Relaxed structures: R-3m RbLaO2(0001) on P63/mmc K3Bi(10-10)

6 cells of RbLaO2(0001) on 1 of K3Bi(10-10), with [1-100] along [1-210]; the film is strained by −2.8% and −4.9% in the plane and +2.8% along its normal. The learned potential PET-MAD placed the film on the substrate, for up to three pairs of terminations. DFT then relaxed up to 6 Å on each side of the interface, with the rest of the substrate held and the rest of the film rigid, and the same atoms of each slab alone.

The interface (10 Bi, 30 K, 18 La, 36 O and 18 Rb atoms), relaxed in r2SCAN+rVV10:
112
Lattice="6.1286 0 0 0 10.8565 0 0 0 60.48" pbc="T T F"
K 3.069 8.148 6.742
K 6.126 0.832 8.473
K 6.127 4.596 8.475
Bi 0.003 8.142 8.605
Bi 3.064 2.713 10.101
K 3.059 6.325 10.304
K 3.061 9.955 10.309
K 6.127 2.713 11.974
K 6.126 8.135 12.108
K 3.064 0.899 13.804
K 3.064 4.529 13.804
Bi 3.064 8.142 13.804
Bi 0 2.714 15.573
K 0 6.327 15.573
K 0 9.957 15.573
K 3.064 2.714 17.342
K 3.064 8.142 17.342
K 0 0.899 19.111
K 0 4.529 19.111
Bi 0 8.142 19.111
Bi 3.064 2.714 20.88
K 3.064 6.327 20.88
K 3.064 9.957 20.88
K 0 2.714 22.649
K 0 8.142 22.649
K 3.064 0.899 24.419
K 3.064 4.529 24.419
Bi 3.064 8.142 24.419
Bi 0 2.714 26.188
K 0 6.327 26.188
K 0 9.957 26.188
K 3.063 2.71 27.787
K 3.071 8.151 28.095
K 0 0.966 29.79
K 6.126 4.455 29.786
Bi 0.017 8.14 30.118
Bi 3.033 2.709 31.157
K 3.099 6.223 31.493
K 3.104 10.055 31.522
Rb 0.217 0.888 34.139
Rb 0.218 4.554 34.14
Rb 0.114 8.147 34.156
K 3.384 2.722 34.477
O 1.271 2.721 36.013
O 1.219 6.31 36.001
O 1.219 9.988 35.999
O 4.423 0.99 36.142
O 4.423 4.452 36.142
O 4.453 8.149 36.141
La 2.318 8.149 37.144
La 2.317 0.886 37.301
La 2.317 4.555 37.302
La 5.374 6.343 37.385
La 5.374 9.955 37.384
La 5.405 2.721 37.476
O 3.278 6.358 38.535
O 3.279 9.94 38.534
O 0.305 0.893 38.646
O 3.281 2.721 38.579
O 0.304 4.548 38.647
O 0.309 8.149 38.567
Rb 4.343 0.91 40.67
Rb 1.278 2.72 40.67
Rb 4.343 4.529 40.67
Rb 1.278 6.338 40.67
Rb 4.343 8.148 40.67
Rb 1.278 9.957 40.67
O 2.305 0.911 42.748
O 5.37 2.721 42.748
O 2.305 4.53 42.748
O 5.37 6.34 42.748
O 2.305 8.149 42.748
O 5.37 9.959 42.748
La 0.256 0.91 44.007
La 3.32 2.72 44.007
La 0.256 4.529 44.007
La 3.32 6.338 44.007
La 0.256 8.148 44.007
La 3.32 9.957 44.007
O 4.335 0.91 45.265
O 1.271 2.72 45.265
O 4.335 4.529 45.265
O 1.271 6.338 45.265
O 4.335 8.148 45.265
O 1.271 9.957 45.265
Rb 2.3 0.91 47.342
Rb 5.364 2.72 47.342
Rb 2.3 4.529 47.342
Rb 5.364 6.338 47.342
Rb 2.3 8.148 47.342
Rb 5.364 9.957 47.342
O 0.193 0.907 49.317
O 0.193 4.526 49.317
O 0.193 8.145 49.317
O 3.38 2.715 49.422
O 3.38 6.334 49.422
O 3.38 9.952 49.422
La 1.263 2.715 50.519
La 1.263 6.334 50.519
La 1.263 9.952 50.519
La 4.323 0.906 50.79
La 4.323 4.525 50.79
La 4.323 8.143 50.79
O 2.198 0.905 51.76
O 2.198 4.524 51.76
O 2.198 8.143 51.76
O 5.449 2.715 51.963
O 5.449 6.334 51.963
O 5.449 9.953 51.963
Rb 0.436 0.909 53.765
Rb 0.436 4.528 53.765
Rb 0.436 8.147 53.765

The slab of P63/mmc K3Bi(10-10) alone (10 Bi and 30 K atoms), relaxed in r2SCAN+rVV10:
40
Lattice="6.1286 0 0 0 10.8565 0 0 0 40.32" pbc="T T F"
K 3.069 8.148 6.914
K 6.126 0.832 8.645
K 6.127 4.596 8.647
Bi 0.003 8.142 8.777
Bi 3.064 2.713 10.273
K 3.059 6.325 10.476
K 3.061 9.955 10.48
K 6.127 2.713 12.145
K 6.126 8.135 12.28
K 3.064 0.899 13.975
K 3.064 4.529 13.975
Bi 3.064 8.142 13.975
Bi 0 2.714 15.745
K 0 6.327 15.745
K 0 9.957 15.745
K 3.064 2.714 17.514
K 3.064 8.142 17.514
K 0 0.899 19.283
K 0 4.529 19.283
Bi 0 8.142 19.283
Bi 3.064 2.714 21.052
K 3.064 6.327 21.052
K 3.064 9.957 21.052
K 0 2.714 22.821
K 0 8.142 22.821
K 3.064 0.899 24.59
K 3.064 4.529 24.59
Bi 3.064 8.142 24.59
Bi 0 2.714 26.36
K 0 6.327 26.36
K 0 9.957 26.36
K 3.062 2.712 28.059
K 3.066 8.134 28.183
K 0.006 0.902 29.843
K 6.121 4.536 29.849
Bi 0.004 8.145 30.066
Bi 3.063 2.716 31.562
K 3.059 6.257 31.675
K 3.071 10.027 31.664
K 0.009 2.719 33.406

The strained slab of R-3m RbLaO2(0001) alone (18 La, 36 O and 18 Rb atoms), relaxed in r2SCAN+rVV10:
72
Lattice="6.1286 0 0 0 10.8565 0 0 0 33.6" pbc="T T F"
Rb 0.054 0.911 7.085
Rb 0.054 4.53 7.085
Rb 0.054 8.148 7.085
O 1.165 2.72 8.776
O 1.165 6.339 8.776
O 1.165 9.958 8.776
O 4.459 0.911 9.014
O 4.459 4.53 9.014
O 4.459 8.149 9.014
La 2.32 0.911 9.976
La 2.32 4.53 9.976
La 2.32 8.149 9.976
La 5.382 2.72 10.291
La 5.382 6.339 10.291
La 5.382 9.958 10.291
O 3.244 2.72 11.325
O 3.244 6.339 11.325
O 3.244 9.958 11.325
O 0.334 0.911 11.456
O 0.334 4.53 11.456
O 0.334 8.149 11.456
Rb 4.348 0.91 13.465
Rb 1.283 2.72 13.465
Rb 4.348 4.529 13.465
Rb 1.283 6.338 13.465
Rb 4.348 8.148 13.465
Rb 1.283 9.957 13.465
O 2.311 0.912 15.543
O 5.375 2.721 15.543
O 2.311 4.53 15.543
O 5.375 6.34 15.543
O 2.311 8.149 15.543
O 5.375 9.959 15.543
La 0.261 0.91 16.802
La 3.326 2.72 16.802
La 0.261 4.529 16.802
La 3.326 6.338 16.802
La 0.261 8.148 16.802
La 3.326 9.957 16.802
O 4.34 0.91 18.06
O 1.276 2.72 18.06
O 4.34 4.529 18.06
O 1.276 6.339 18.06
O 4.34 8.148 18.06
O 1.276 9.958 18.06
Rb 2.305 0.91 20.137
Rb 5.369 2.72 20.137
Rb 2.305 4.529 20.137
Rb 5.369 6.338 20.137
Rb 2.305 8.148 20.137
Rb 5.369 9.957 20.137
O 0.198 0.907 22.112
O 0.198 4.526 22.112
O 0.198 8.145 22.112
O 3.386 2.715 22.217
O 3.386 6.334 22.217
O 3.386 9.953 22.217
La 1.268 2.715 23.314
La 1.268 6.334 23.314
La 1.268 9.953 23.314
La 4.328 0.906 23.585
La 4.328 4.525 23.585
La 4.328 8.144 23.585
O 2.203 0.905 24.555
O 2.203 4.524 24.555
O 2.203 8.143 24.555
O 5.454 2.715 24.758
O 5.454 6.334 24.758
O 5.454 9.953 24.758
Rb 0.441 0.909 26.561
Rb 0.441 4.528 26.561
Rb 0.441 8.147 26.561
